Relaxed structures from a DFT study of the Σ49 (853)[-111] symmetric tilt grain boundary in fcc Rh

They can include metastable forms and reference structures, such as a clean host or a free molecule. Learned potentials proposed many of the starting structures, and made any amorphous part.

One form of the boundary (Rh124), relaxed in r2SCAN:
124
Lattice="6.5829 0 0 2.1943 10.8612 0 0 0 24.3356" pbc="T T T"
Rh 3.831 2.031 0.133
Rh 1.648 6.152 0.308
Rh 6.039 10.262 0.531
Rh 1.633 3.487 0.696
Rh 6.041 7.623 0.87
Rh 1.638 0.833 1.084
Rh 6.029 4.936 1.257
Rh 3.853 9.047 1.485
Rh 6.023 2.248 1.671
Rh 3.834 6.39 1.848
Rh 8.231 10.472 2.077
Rh 3.83 3.69 2.227
Rh 1.666 7.841 2.401
Rh 3.847 1.032 2.67
Rh 1.649 5.148 2.795
Rh 6.06 9.27 3.048
Rh 1.646 2.479 3.182
Rh 6.03 6.635 3.323
Rh 3.831 10.681 3.601
Rh 6.021 3.911 3.725
Rh 3.872 8.06 4.049
Rh 6.05 1.264 4.197
Rh 3.887 5.377 4.276
Rh 3.83 2.764 4.741
Rh 8.287 9.548 4.692
Rh 1.612 6.874 4.792
Rh 5.905 10.749 5.219
Rh 1.508 3.969 5.314
Rh 1.704 1.475 5.596
Rh 6.121 5.616 5.631
Rh 6.084 8.225 5.564
Rh 4.996 1.475 6.64
Rh 2.83 5.616 6.605
Rh 2.792 8.225 6.672
Rh 4.799 3.969 6.921
Rh 2.613 10.749 7.017
Rh 4.904 6.874 7.443
Rh 7.121 2.764 7.495
Rh 4.995 9.548 7.544
Rh 2.758 1.264 8.039
Rh 7.179 5.377 7.96
Rh 7.163 8.06 8.187
Rh 2.73 3.911 8.511
Rh 7.122 10.681 8.635
Rh 2.738 6.635 8.913
Rh 4.937 2.479 9.054
Rh 2.768 9.27 9.188
Rh 4.94 5.148 9.441
Rh 0.556 1.032 9.566
Rh 4.957 7.841 9.834
Rh 7.122 3.69 10.009
Rh 4.94 10.472 10.159
Rh 7.125 6.39 10.388
Rh 2.732 2.248 10.565
Rh 7.145 9.047 10.751
Rh 2.737 4.936 10.979
Rh 4.929 0.833 11.152
Rh 2.749 7.623 11.366
Rh 4.925 3.487 11.54
Rh 2.747 10.262 11.705
Rh 4.939 6.152 11.928
Rh 0.539 2.031 12.103
Rh 4.946 8.83 12.301
Rh 7.129 4.709 12.475
Rh 2.738 0.599 12.699
Rh 7.144 7.374 12.864
Rh 2.737 3.238 13.038
Rh 7.139 10.028 13.251
Rh 2.748 5.925 13.425
Rh 4.924 1.814 13.653
Rh 2.754 8.614 13.838
Rh 4.943 4.471 14.015
Rh 0.546 0.389 14.244
Rh 4.947 7.171 14.394
Rh 7.111 3.02 14.569
Rh 4.93 9.829 14.838
Rh 7.128 5.713 14.963
Rh 2.717 1.591 15.216
Rh 7.132 8.383 15.35
Rh 2.748 4.226 15.49
Rh 4.947 0.18 15.768
Rh 2.756 6.95 15.893
Rh 4.905 2.801 16.217
Rh 4.89 5.484 16.444
Rh 2.727 9.597 16.364
Rh 0.49 1.313 16.86
Rh 4.947 8.098 16.909
Rh 7.165 3.987 16.96
Rh 2.873 0.112 17.387
Rh 7.27 6.892 17.482
Rh 2.694 2.636 17.731
Rh 2.656 5.246 17.799
Rh 7.073 9.386 17.763
Rh 5.985 2.636 18.84
Rh 5.947 5.246 18.773
Rh 3.781 9.386 18.808
Rh 3.978 6.892 19.089
Rh 6.164 0.112 19.185
Rh 3.874 3.987 19.611
Rh 3.782 1.313 19.712
Rh 1.656 8.098 19.663
Rh 1.598 5.484 20.127
Rh 6.019 9.597 20.207
Rh 1.614 2.801 20.355
Rh 6.047 6.95 20.678
Rh 1.655 0.18 20.803
Rh 6.039 4.226 21.081
Rh 3.84 8.383 21.222
Rh 6.009 1.591 21.356
Rh 3.837 5.713 21.608
Rh 8.221 9.829 21.733
Rh 3.82 3.02 22.002
Rh 1.655 7.171 22.177
Rh 3.837 0.389 22.327
Rh 1.652 4.471 22.556
Rh 6.045 8.614 22.733
Rh 1.632 1.814 22.919
Rh 6.04 5.925 23.147
Rh 3.848 10.028 23.32
Rh 6.028 3.238 23.533
Rh 3.852 7.374 23.708
Rh 6.03 0.599 23.873
Rh 3.838 4.709 24.096
Rh 8.238 8.83 24.271

One form of the boundary (Rh122), relaxed in r2SCAN:
122
Lattice="6.5829 0 0 2.1943 10.8612 0 0 0 24.0051" pbc="T T T"
Rh 3.929 2.058 0.092
Rh 1.753 6.152 0.312
Rh 6.136 10.263 0.478
Rh 1.748 3.506 0.678
Rh 6.141 7.619 0.85
Rh 1.736 0.848 1.056
Rh 6.139 4.949 1.239
Rh 3.947 9.048 1.471
Rh 6.127 2.28 1.621
Rh 3.949 6.392 1.865
Rh 8.325 10.488 2.041
Rh 3.946 3.726 2.198
Rh 1.769 7.837 2.407
Rh 3.941 1.047 2.613
Rh 1.775 5.148 2.814
Rh 6.146 9.275 2.984
Rh 1.733 2.517 3.156
Rh 6.143 6.641 3.293
Rh 3.913 10.71 3.559
Rh 6.149 3.916 3.708
Rh 3.965 8.072 4.041
Rh 6.14 1.298 4.151
Rh 3.964 5.415 4.418
Rh 3.893 2.773 4.613
Rh 8.324 9.55 4.586
Rh 1.769 6.794 4.831
Rh 5.937 10.7 5.159
Rh 1.778 1.545 5.524
Rh 1.841 4.171 5.535
Rh 6.189 8.202 5.486
Rh 6.26 5.595 5.57
Rh 4.921 1.497 6.528
Rh 2.72 8.254 6.59
Rh 4.655 4.045 6.73
Rh 2.563 10.788 6.864
Rh 4.724 6.781 7.15
Rh 7.008 2.76 7.35
Rh 4.905 9.526 7.381
Rh 7.139 5.351 7.82
Rh 2.675 1.258 7.919
Rh 7.051 8.013 8.035
Rh 2.632 3.92 8.28
Rh 7.03 10.672 8.474
Rh 2.637 6.588 8.654
Rh 4.829 2.501 8.889
Rh 2.65 9.249 9.012
Rh 4.839 5.154 9.233
Rh 0.453 1.035 9.417
Rh 4.846 7.808 9.593
Rh 7.019 3.687 9.854
Rh 4.834 10.444 9.98
Rh 7.016 6.375 10.207
Rh 2.634 2.257 10.38
Rh 7.041 9.031 10.574
Rh 2.643 4.932 10.771
Rh 4.835 0.826 10.983
Rh 2.641 7.598 11.149
Rh 4.826 3.493 11.364
Rh 2.649 10.252 11.519
Rh 4.83 6.138 11.74
Rh 0.44 2.034 11.944
Rh 4.848 8.803 12.094
Rh 7.024 4.709 12.314
Rh 2.641 0.598 12.481
Rh 7.03 7.355 12.681
Rh 2.636 3.242 12.853
Rh 7.041 10.013 13.058
Rh 2.639 5.912 13.241
Rh 4.83 1.813 13.474
Rh 2.65 8.581 13.624
Rh 4.828 4.469 13.867
Rh 0.452 0.373 14.044
Rh 4.831 7.136 14.2
Rh 7.008 3.024 14.41
Rh 4.836 9.814 14.616
Rh 7.003 5.713 14.816
Rh 2.631 1.586 14.986
Rh 7.044 8.344 15.159
Rh 2.634 4.22 15.296
Rh 4.864 0.151 15.562
Rh 2.628 6.945 15.71
Rh 4.812 2.789 16.043
Rh 2.638 9.563 16.154
Rh 4.813 5.446 16.421
Rh 0.453 1.311 16.589
Rh 4.884 8.088 16.616
Rh 7.008 4.067 16.834
Rh 2.84 0.161 17.162
Rh 2.588 2.66 17.488
Rh 6.936 6.69 17.538
Rh 7 9.316 17.526
Rh 2.518 5.266 17.573
Rh 3.856 9.364 18.531
Rh 6.057 2.607 18.593
Rh 4.122 6.816 18.732
Rh 6.214 0.073 18.867
Rh 4.054 4.08 19.152
Rh 3.872 1.335 19.383
Rh 1.769 8.101 19.352
Rh 1.638 5.51 19.822
Rh 6.102 9.603 19.922
Rh 1.726 2.848 20.038
Rh 6.145 6.941 20.282
Rh 1.747 0.189 20.476
Rh 6.14 4.273 20.656
Rh 3.948 8.36 20.891
Rh 6.127 1.612 21.014
Rh 3.938 5.707 21.235
Rh 8.324 9.826 21.42
Rh 3.931 3.054 21.595
Rh 1.758 7.174 21.857
Rh 3.943 0.417 21.983
Rh 1.761 4.486 22.209
Rh 6.143 8.604 22.383
Rh 1.736 1.83 22.577
Rh 6.134 5.929 22.773
Rh 3.942 10.035 22.986
Rh 6.136 3.263 23.152
Rh 3.951 7.368 23.367
Rh 6.128 0.609 23.521
Rh 3.947 4.723 23.743
Rh 8.337 8.827 23.946

One form of the boundary (Rh252), relaxed in r2SCAN:
252
Lattice="13.1657 0 0 -4.3886 10.8612 0 0 0 24.7483" pbc="T T T"
Rh 1.679 0.486 0.096
Rh 8.265 0.483 0.081
Rh 6.068 4.584 0.243
Rh -0.517 4.563 0.325
Rh -2.707 8.676 0.486
Rh 3.876 8.667 0.48
Rh 6.065 1.924 0.641
Rh -0.517 1.927 0.658
Rh 3.87 6.015 0.847
Rh 10.458 6.027 0.825
Rh 1.675 10.125 1.036
Rh 8.26 10.136 1.038
Rh 3.857 3.374 1.215
Rh 10.453 3.381 1.208
Rh 8.265 7.477 1.386
Rh 1.679 7.459 1.455
Rh 3.869 0.725 1.628
Rh 10.458 0.712 1.592
Rh 8.263 4.827 1.76
Rh 1.669 4.808 1.851
Rh -0.519 8.916 2.003
Rh 6.065 8.917 1.986
Rh 8.259 2.164 2.137
Rh 1.664 2.171 2.18
Rh 6.061 6.274 2.324
Rh -0.514 6.257 2.4
Rh 3.862 10.348 2.542
Rh -2.713 10.362 2.563
Rh 6.06 3.605 2.708
Rh -0.512 3.587 2.814
Rh -2.7 7.688 2.966
Rh 3.872 7.68 2.976
Rh 6.054 0.926 3.119
Rh 12.647 0.94 3.16
Rh 10.466 5.048 3.334
Rh 3.855 5.041 3.35
Rh 1.681 9.121 3.54
Rh 8.264 9.13 3.529
Rh 3.86 2.382 3.709
Rh 10.462 2.375 3.687
Rh 8.276 6.501 3.835
Rh 1.688 6.463 3.995
Rh -0.51 10.562 4.113
Rh 6.07 10.559 4.095
Rh 8.274 3.813 4.239
Rh 1.694 3.822 4.378
Rh -0.49 7.917 4.51
Rh 6.069 7.916 4.491
Rh 8.264 1.146 4.597
Rh 1.661 1.178 4.671
Rh 6.052 5.291 4.761
Rh -0.51 5.26 4.924
Rh 3.866 9.327 5.051
Rh -2.717 9.353 5.054
Rh 6.053 2.578 5.172
Rh -0.47 2.613 5.396
Rh -2.661 6.716 5.513
Rh 3.874 6.688 5.545
Rh 1.697 10.799 5.628
Rh 8.285 10.791 5.637
Rh 10.545 4.041 5.77
Rh 3.885 4.062 5.926
Rh 3.845 1.406 6.137
Rh 10.419 1.421 6.118
Rh 1.685 8.196 6.097
Rh 8.298 8.206 6.086
Rh 8.228 5.56 6.194
Rh 1.569 5.329 6.547
Rh 5.938 9.402 6.643
Rh 8.129 2.6 6.73
Rh -0.658 9.399 6.664
Rh 1.721 2.787 6.94
Rh 8.329 0.136 7.005
Rh 1.735 0.17 7.019
Rh 6.225 4.281 7.045
Rh -0.459 6.899 6.968
Rh 6.13 6.881 6.97
Rh 4.987 0.182 8.024
Rh 11.554 0.216 8.016
Rh 11.565 2.845 8.042
Rh 9.402 4.287 7.982
Rh 2.769 6.907 8.067
Rh 9.364 6.904 8.059
Rh 4.709 2.714 8.229
Rh 2.586 9.414 8.352
Rh 9.159 9.433 8.363
Rh -1.641 5.477 8.64
Rh 4.786 5.47 8.682
Rh 0.491 1.456 8.85
Rh 7.078 1.459 8.846
Rh 0.62 4.133 8.927
Rh -1.643 8.213 8.894
Rh 4.947 8.22 8.898
Rh 7.174 4.057 9.342
Rh -1.645 10.812 9.403
Rh 4.937 10.828 9.411
Rh 0.554 6.728 9.499
Rh 7.11 6.72 9.511
Rh 2.675 2.646 9.737
Rh 9.315 2.584 9.834
Rh 0.509 9.359 9.96
Rh 7.091 9.376 9.965
Rh 2.685 5.262 10.119
Rh 9.301 5.318 10.257
Rh 4.892 1.196 10.381
Rh 11.495 1.196 10.375
Rh 2.738 7.944 10.506
Rh 9.298 7.941 10.519
Rh 4.89 3.842 10.74
Rh 11.535 3.828 10.683
Rh -3.864 10.58 10.894
Rh 2.713 10.589 10.905
Rh -1.66 6.498 11.09
Rh 4.914 6.501 11.087
Rh 0.512 2.394 11.289
Rh 7.097 2.385 11.346
Rh -1.676 9.14 11.477
Rh 4.908 9.149 11.486
Rh 0.515 5.05 11.634
Rh 7.097 5.081 11.73
Rh 9.293 0.946 11.906
Rh 2.698 0.958 11.867
Rh 0.526 7.705 12.032
Rh 7.106 7.713 12.061
Rh 2.694 3.609 12.231
Rh 9.304 3.621 12.302
Rh 0.513 10.378 12.455
Rh 7.098 10.375 12.47
Rh 2.709 6.277 12.617
Rh 9.294 6.298 12.699
Rh 4.901 2.194 12.854
Rh 11.485 2.185 12.86
Rh 2.712 8.937 13.015
Rh 9.294 8.935 13.032
Rh -1.681 4.834 13.199
Rh 4.907 4.846 13.221
Rh 0.517 0.725 13.412
Rh 7.102 0.736 13.41
Rh -1.676 7.481 13.583
Rh 4.92 7.487 13.59
Rh 0.512 3.384 13.76
Rh 7.098 3.402 13.829
Rh -1.681 10.15 13.966
Rh 4.908 10.136 14.002
Rh 0.514 6.034 14.134
Rh 7.108 6.053 14.225
Rh 2.712 1.945 14.361
Rh 9.296 1.945 14.377
Rh 0.518 8.697 14.511
Rh 7.113 8.69 14.554
Rh 2.716 4.587 14.698
Rh 9.291 4.604 14.774
Rh 4.915 0.513 14.916
Rh 11.49 0.5 14.937
Rh 2.718 7.256 15.082
Rh 9.289 7.274 15.189
Rh 11.477 3.173 15.34
Rh 4.905 3.181 15.35
Rh -3.87 9.921 15.534
Rh 2.723 9.935 15.493
Rh -1.689 5.814 15.708
Rh 4.923 5.82 15.724
Rh 0.513 1.731 15.903
Rh 7.096 1.74 15.914
Rh -1.685 8.486 16.061
Rh 4.917 8.479 16.083
Rh 0.501 4.36 16.209
Rh 7.089 4.399 16.37
Rh 2.707 0.303 16.47
Rh 9.287 0.299 16.487
Rh 0.503 7.048 16.613
Rh 7.083 7.039 16.752
Rh 2.708 2.945 16.865
Rh 9.267 2.944 16.884
Rh 0.513 9.715 16.971
Rh 7.116 9.683 17.045
Rh 2.725 5.57 17.135
Rh 9.287 5.601 17.298
Rh 4.911 1.534 17.425
Rh 11.494 1.508 17.428
Rh 2.724 8.283 17.546
Rh 9.248 8.249 17.771
Rh 11.439 4.145 17.888
Rh 4.903 4.173 17.919
Rh 0.492 0.07 18.011
Rh 7.08 0.062 18.002
Rh -1.768 6.821 18.144
Rh 4.892 6.799 18.3
Rh 0.479 2.655 18.46
Rh 7.092 2.665 18.471
Rh -1.641 9.441 18.493
Rh 4.932 9.455 18.511
Rh 0.549 5.301 18.568
Rh 7.208 5.532 18.921
Rh 2.839 1.46 19.017
Rh 9.435 1.462 19.038
Rh 0.648 8.261 19.105
Rh 2.647 3.98 19.344
Rh 9.236 3.962 19.342
Rh 7.056 8.074 19.314
Rh 2.552 6.581 19.419
Rh 0.449 10.725 19.379
Rh 7.042 10.691 19.393
Rh -0.587 3.957 20.433
Rh 6.008 3.955 20.441
Rh -0.624 6.574 20.356
Rh -2.788 8.016 20.416
Rh -2.777 10.645 20.391
Rh 3.79 10.679 20.398
Rh 4.068 8.147 20.603
Rh -0.382 1.428 20.737
Rh 6.192 1.447 20.726
Rh 10.419 5.384 21.014
Rh 3.991 5.391 21.056
Rh 1.699 9.402 21.22
Rh 8.286 9.405 21.224
Rh 3.831 2.641 21.272
Rh 10.42 2.648 21.268
Rh 8.157 6.728 21.302
Rh 1.603 6.805 21.716
Rh 3.84 0.034 21.785
Rh 10.423 0.049 21.777
Rh 1.668 4.141 21.885
Rh 8.223 4.133 21.873
Rh 6.103 8.215 22.111
Rh -0.538 8.277 22.208
Rh 1.686 1.486 22.339
Rh 8.268 1.502 22.334
Rh 6.092 5.599 22.493
Rh -0.523 5.544 22.631
Rh -2.717 9.665 22.749
Rh 3.885 9.665 22.755
Rh -0.52 2.92 22.893
Rh 6.039 2.918 22.88
Rh -2.758 7.033 23.057
Rh 3.887 7.019 23.114
Rh 6.064 0.272 23.279
Rh 12.641 0.281 23.268
Rh 3.863 4.361 23.462
Rh 10.437 4.363 23.464
Rh 1.68 8.476 23.72
Rh 8.265 8.468 23.664
Rh 3.869 1.712 23.86
Rh 10.453 1.721 23.851
Rh 8.262 5.811 24.008
Rh 1.68 5.78 24.104
Rh 6.079 9.903 24.241
Rh -0.516 9.915 24.28
Rh 1.671 3.148 24.435
Rh 8.251 3.156 24.406
Rh 6.083 7.252 24.605
Rh -0.527 7.24 24.676

One form of the boundary (Rh124), relaxed in r2SCAN:
124
Lattice="6.5829 0 0 2.1943 10.8612 0 0 0 24.3858" pbc="T T T"
Rh 3.942 0.237 0.056
Rh 1.747 4.323 0.242
Rh 6.141 8.454 0.45
Rh 1.747 1.671 0.633
Rh 6.147 5.784 0.791
Rh 3.962 9.89 0.998
Rh 6.137 3.094 1.223
Rh 3.97 7.207 1.393
Rh 6.145 0.46 1.587
Rh 3.936 4.574 1.75
Rh 8.335 8.697 1.884
Rh 3.912 1.897 2.16
Rh 1.768 5.972 2.301
Rh 6.156 10.128 2.637
Rh 1.758 3.348 2.753
Rh 6.16 7.471 3.003
Rh 1.737 0.738 3.184
Rh 6.094 4.829 3.206
Rh 3.961 8.846 3.42
Rh 5.935 1.885 3.765
Rh 3.978 3.599 4.119
Rh 4.037 6.224 4.121
Rh 8.381 10.25 4.083
Rh 1.872 7.647 4.163
Rh 7.116 3.55 5.12
Rh 4.912 10.301 5.184
Rh 6.847 6.098 5.326
Rh 2.566 1.979 5.456
Rh 6.913 8.825 5.739
Rh 2.621 4.812 5.942
Rh 4.896 0.712 5.98
Rh 2.749 7.402 6.416
Rh 4.87 3.31 6.519
Rh 2.661 10.061 6.621
Rh 4.826 5.974 6.883
Rh 0.446 1.854 7.054
Rh 4.828 8.641 7.256
Rh 7.023 4.552 7.478
Rh 2.649 0.436 7.607
Rh 7.031 7.207 7.834
Rh 2.646 3.08 8.005
Rh 7.033 9.86 8.178
Rh 2.634 5.737 8.447
Rh 4.834 1.634 8.58
Rh 2.627 8.429 8.809
Rh 4.828 4.307 8.984
Rh 0.451 0.207 9.149
Rh 4.838 6.985 9.374
Rh 7.026 2.87 9.557
Rh 4.833 9.648 9.759
Rh 7.022 5.548 9.958
Rh 2.639 1.433 10.121
Rh 7.028 8.209 10.323
Rh 2.636 4.073 10.521
Rh 7.034 10.849 10.702
Rh 2.641 6.756 10.906
Rh 4.827 2.646 11.084
Rh 2.645 9.41 11.289
Rh 4.829 5.299 11.458
Rh 0.447 1.187 11.63
Rh 4.843 7.964 11.85
Rh 7.024 3.856 12.022
Rh 4.835 10.625 12.249
Rh 7.03 6.538 12.435
Rh 2.636 2.407 12.643
Rh 7.031 9.19 12.826
Rh 2.63 5.077 12.984
Rh 4.816 0.971 13.191
Rh 2.64 7.768 13.416
Rh 4.807 3.654 13.586
Rh 2.633 10.401 13.78
Rh 4.841 6.287 13.943
Rh 0.443 2.164 14.077
Rh 4.865 8.964 14.353
Rh 7.009 4.89 14.494
Rh 2.622 0.734 14.83
Rh 7.019 7.514 14.946
Rh 2.617 3.39 15.195
Rh 2.683 6.032 15.399
Rh 7.04 10.123 15.377
Rh 4.817 2.015 15.613
Rh 2.842 8.976 15.958
Rh 0.396 0.611 16.276
Rh 4.74 4.637 16.313
Rh 4.799 7.262 16.311
Rh 6.905 3.214 16.356
Rh 1.661 7.311 17.313
Rh 3.865 0.56 17.377
Rh 1.93 4.763 17.519
Rh 6.211 8.882 17.649
Rh 1.864 2.037 17.932
Rh 6.157 6.049 18.135
Rh 3.881 10.149 18.173
Rh 6.028 3.459 18.609
Rh 3.907 7.551 18.712
Rh 6.116 0.8 18.814
Rh 3.951 4.887 19.076
Rh 8.331 9.007 19.247
Rh 3.949 2.221 19.449
Rh 1.754 6.309 19.671
Rh 6.128 10.425 19.8
Rh 1.746 3.654 20.027
Rh 6.131 7.781 20.198
Rh 1.744 1.002 20.37
Rh 6.144 5.124 20.639
Rh 3.943 9.227 20.773
Rh 6.151 2.432 21.002
Rh 3.949 6.554 21.177
Rh 8.327 10.655 21.341
Rh 3.939 3.876 21.567
Rh 1.751 7.991 21.75
Rh 3.945 1.213 21.952
Rh 1.755 5.313 22.151
Rh 6.138 9.428 22.314
Rh 1.749 2.652 22.516
Rh 6.141 6.788 22.714
Rh 1.743 0.012 22.895
Rh 6.136 4.105 23.098
Rh 3.95 8.215 23.277
Rh 6.132 1.452 23.482
Rh 3.948 5.563 23.651
Rh 8.33 9.674 23.822
Rh 3.935 2.897 24.043
Rh 1.753 7.005 24.215

One form of the boundary (Rh248), relaxed in r2SCAN:
248
Lattice="13.1657 0 0 -4.3886 10.8612 0 0 0 24.4009" pbc="T T T"
Rh 1.54 0.484 0.116
Rh 8.139 0.48 0.107
Rh -0.638 4.561 0.347
Rh 5.934 4.591 0.286
Rh -2.853 8.684 0.521
Rh 3.747 8.67 0.492
Rh -0.638 1.92 0.671
Rh 5.925 1.933 0.678
Rh 3.738 6.023 0.851
Rh 10.321 6.041 0.87
Rh 8.126 10.139 1.043
Rh 1.543 10.131 1.072
Rh 10.333 3.367 1.23
Rh 3.733 3.38 1.254
Rh 8.122 7.474 1.413
Rh 1.549 7.452 1.464
Rh 10.334 0.701 1.59
Rh 3.727 0.729 1.661
Rh 8.123 4.831 1.806
Rh 1.548 4.813 1.852
Rh -0.659 8.926 2.03
Rh 5.937 8.922 1.988
Rh 1.538 2.168 2.216
Rh 8.124 2.172 2.16
Rh -0.645 6.257 2.406
Rh 5.925 6.265 2.379
Rh -2.847 10.363 2.603
Rh 3.749 10.352 2.562
Rh -0.627 3.582 2.824
Rh 5.918 3.609 2.768
Rh -2.847 7.696 2.999
Rh 3.744 7.684 2.97
Rh 5.913 0.947 3.145
Rh 12.522 0.934 3.171
Rh 10.316 5.041 3.324
Rh 3.725 5.033 3.376
Rh 1.54 9.111 3.545
Rh 8.128 9.122 3.535
Rh 10.324 2.354 3.68
Rh 3.728 2.384 3.772
Rh 8.127 6.47 3.932
Rh 1.555 6.467 3.983
Rh 5.954 10.571 4.103
Rh -0.656 10.575 4.155
Rh 8.105 3.819 4.283
Rh 1.585 3.829 4.388
Rh -0.656 7.933 4.526
Rh 5.945 7.921 4.49
Rh 8.122 1.175 4.609
Rh 1.545 1.157 4.741
Rh 5.899 5.243 4.878
Rh -0.626 5.261 4.914
Rh 3.744 9.328 5.043
Rh -2.854 9.368 5.123
Rh 5.884 2.608 5.294
Rh -0.574 2.577 5.355
Rh 3.754 6.699 5.478
Rh 10.35 6.672 5.483
Rh 1.597 10.794 5.56
Rh 8.22 10.779 5.623
Rh 10.458 4.01 5.678
Rh 10.307 1.435 6.143
Rh 3.819 4.112 6.051
Rh 1.565 8.197 6.105
Rh 8.154 8.177 6.069
Rh 3.666 1.375 6.231
Rh 7.978 5.445 6.368
Rh 1.46 5.342 6.552
Rh 5.85 9.443 6.639
Rh 7.987 2.712 6.74
Rh -0.824 9.501 6.692
Rh 1.62 2.793 6.848
Rh 8.231 0.177 6.942
Rh -0.559 6.939 6.897
Rh 5.994 6.927 6.89
Rh 5.141 0.18 7.912
Rh 11.667 0.225 7.911
Rh 9.54 4.296 7.888
Rh 5.089 2.785 7.979
Rh 11.682 2.838 7.951
Rh 2.887 6.876 7.956
Rh 9.463 6.921 7.954
Rh -3.722 9.598 7.987
Rh 2.665 9.342 8.251
Rh 4.885 5.295 8.376
Rh -1.533 5.459 8.576
Rh 0.651 1.384 8.68
Rh 7.191 1.449 8.824
Rh 0.698 4.107 8.895
Rh -1.579 8.203 8.858
Rh 5.006 8.216 8.858
Rh 7.217 4.104 8.97
Rh -1.54 10.83 9.109
Rh 7.227 6.731 9.349
Rh 5.068 10.827 9.268
Rh 0.673 6.734 9.361
Rh 2.865 2.636 9.47
Rh 9.446 2.582 9.699
Rh 0.624 9.362 9.837
Rh 7.248 9.368 9.799
Rh 2.831 5.255 9.976
Rh 9.421 5.339 10.126
Rh 5.02 1.201 10.23
Rh 11.632 1.201 10.248
Rh 2.863 7.921 10.405
Rh 9.403 7.961 10.356
Rh 5.041 3.839 10.55
Rh -1.507 3.818 10.581
Rh -3.714 10.584 10.705
Rh 2.842 10.577 10.785
Rh 5.047 6.482 10.915
Rh -1.529 6.497 10.985
Rh 0.671 2.398 11.121
Rh 7.239 2.416 11.207
Rh -1.553 9.156 11.327
Rh 5.052 9.147 11.352
Rh 0.662 5.045 11.499
Rh 7.223 5.073 11.531
Rh 2.836 0.966 11.662
Rh 9.432 0.942 11.759
Rh 0.652 7.697 11.894
Rh 7.232 7.718 11.914
Rh 2.842 3.613 12.083
Rh 9.434 3.62 12.149
Rh 0.638 10.381 12.307
Rh 7.237 10.377 12.316
Rh 2.843 6.27 12.486
Rh 9.416 6.3 12.547
Rh 5.03 2.191 12.692
Rh 11.631 2.177 12.721
Rh 2.852 8.928 12.879
Rh 9.415 8.941 12.872
Rh -1.544 4.82 13.07
Rh 5.039 4.839 13.051
Rh 0.651 0.722 13.244
Rh 7.234 0.731 13.273
Rh -1.555 7.494 13.43
Rh 5.044 7.482 13.455
Rh 0.655 3.387 13.614
Rh 7.228 3.409 13.664
Rh -1.557 10.16 13.79
Rh 5.05 10.132 13.861
Rh 0.654 6.03 14.006
Rh 7.229 6.049 14.053
Rh 2.84 1.939 14.188
Rh 9.436 1.935 14.23
Rh 0.654 8.689 14.361
Rh 7.239 8.693 14.416
Rh 2.852 4.596 14.58
Rh 9.422 4.604 14.606
Rh 5.028 0.509 14.762
Rh 11.624 0.498 14.804
Rh 2.859 7.252 14.969
Rh 9.404 7.28 15.025
Rh 5.033 3.177 15.171
Rh 11.624 3.165 15.199
Rh 2.864 9.914 15.346
Rh -3.745 9.927 15.372
Rh -1.539 5.82 15.525
Rh 5.053 5.828 15.577
Rh 0.65 1.739 15.736
Rh 7.238 1.75 15.745
Rh -1.547 8.508 15.88
Rh 5.049 8.477 15.972
Rh 0.65 4.391 16.132
Rh 7.222 4.395 16.183
Rh 2.824 0.29 16.304
Rh 9.434 0.286 16.355
Rh 0.672 7.042 16.484
Rh 7.192 7.032 16.588
Rh 2.832 2.94 16.691
Rh 9.433 2.928 16.727
Rh 0.655 9.686 16.809
Rh 7.232 9.704 16.941
Rh 2.879 5.618 17.078
Rh 9.404 5.601 17.114
Rh 5.033 1.533 17.244
Rh 11.631 1.493 17.323
Rh 2.893 8.253 17.495
Rh 9.351 8.284 17.555
Rh -1.573 4.189 17.683
Rh 5.024 4.163 17.679
Rh 0.558 0.083 17.824
Rh 7.18 0.067 17.76
Rh -1.681 6.851 17.879
Rh 0.624 2.684 18.269
Rh 7.212 2.665 18.306
Rh 4.959 6.749 18.252
Rh -1.53 9.427 18.344
Rh 5.112 9.486 18.432
Rh 0.799 5.416 18.569
Rh 2.928 1.418 18.839
Rh 7.317 5.519 18.752
Rh 9.601 1.36 18.893
Rh 0.79 8.149 18.94
Rh 7.157 8.068 19.049
Rh 2.784 3.934 19.091
Rh 9.336 3.922 19.097
Rh 0.546 10.685 19.143
Rh -0.763 6.565 20.088
Rh -2.89 10.636 20.111
Rh 3.636 10.681 20.113
Rh 12.5 1.263 20.188
Rh -0.686 3.941 20.154
Rh 5.89 3.985 20.156
Rh -2.905 8.023 20.152
Rh 3.688 8.077 20.18
Rh 6.112 1.519 20.451
Rh 3.892 5.566 20.576
Rh 10.31 5.402 20.776
Rh 8.126 9.477 20.881
Rh 1.586 9.412 21.024
Rh 3.772 2.645 21.058
Rh 10.356 2.658 21.058
Rh 8.079 6.754 21.095
Rh 1.56 6.758 21.17
Rh 10.317 0.031 21.309
Rh 3.709 0.035 21.468
Rh 1.55 4.131 21.55
Rh 8.105 4.127 21.562
Rh 5.912 8.225 21.671
Rh -0.668 8.279 21.899
Rh 1.529 1.493 21.999
Rh 8.153 1.499 22.038
Rh 5.947 5.606 22.177
Rh -0.643 5.522 22.326
Rh -2.855 9.66 22.448
Rh 3.758 9.66 22.431
Rh -0.626 2.9 22.557
Rh 5.915 2.94 22.606
Rh 3.736 7.022 22.75
Rh 10.284 7.043 22.781
Rh 12.491 0.277 22.906
Rh 5.935 0.285 22.986
Rh 3.731 4.379 23.115
Rh 10.306 4.364 23.186
Rh 8.106 8.463 23.322
Rh 1.538 8.445 23.407
Rh 10.33 1.705 23.528
Rh 3.726 1.714 23.553
Rh 1.555 5.789 23.731
Rh 8.115 5.816 23.699
Rh 5.941 9.895 23.863
Rh -0.654 9.919 23.96
Rh 1.545 3.143 24.114
Rh 8.125 3.164 24.094
Rh -0.656 7.242 24.35
Rh 5.935 7.248 24.284
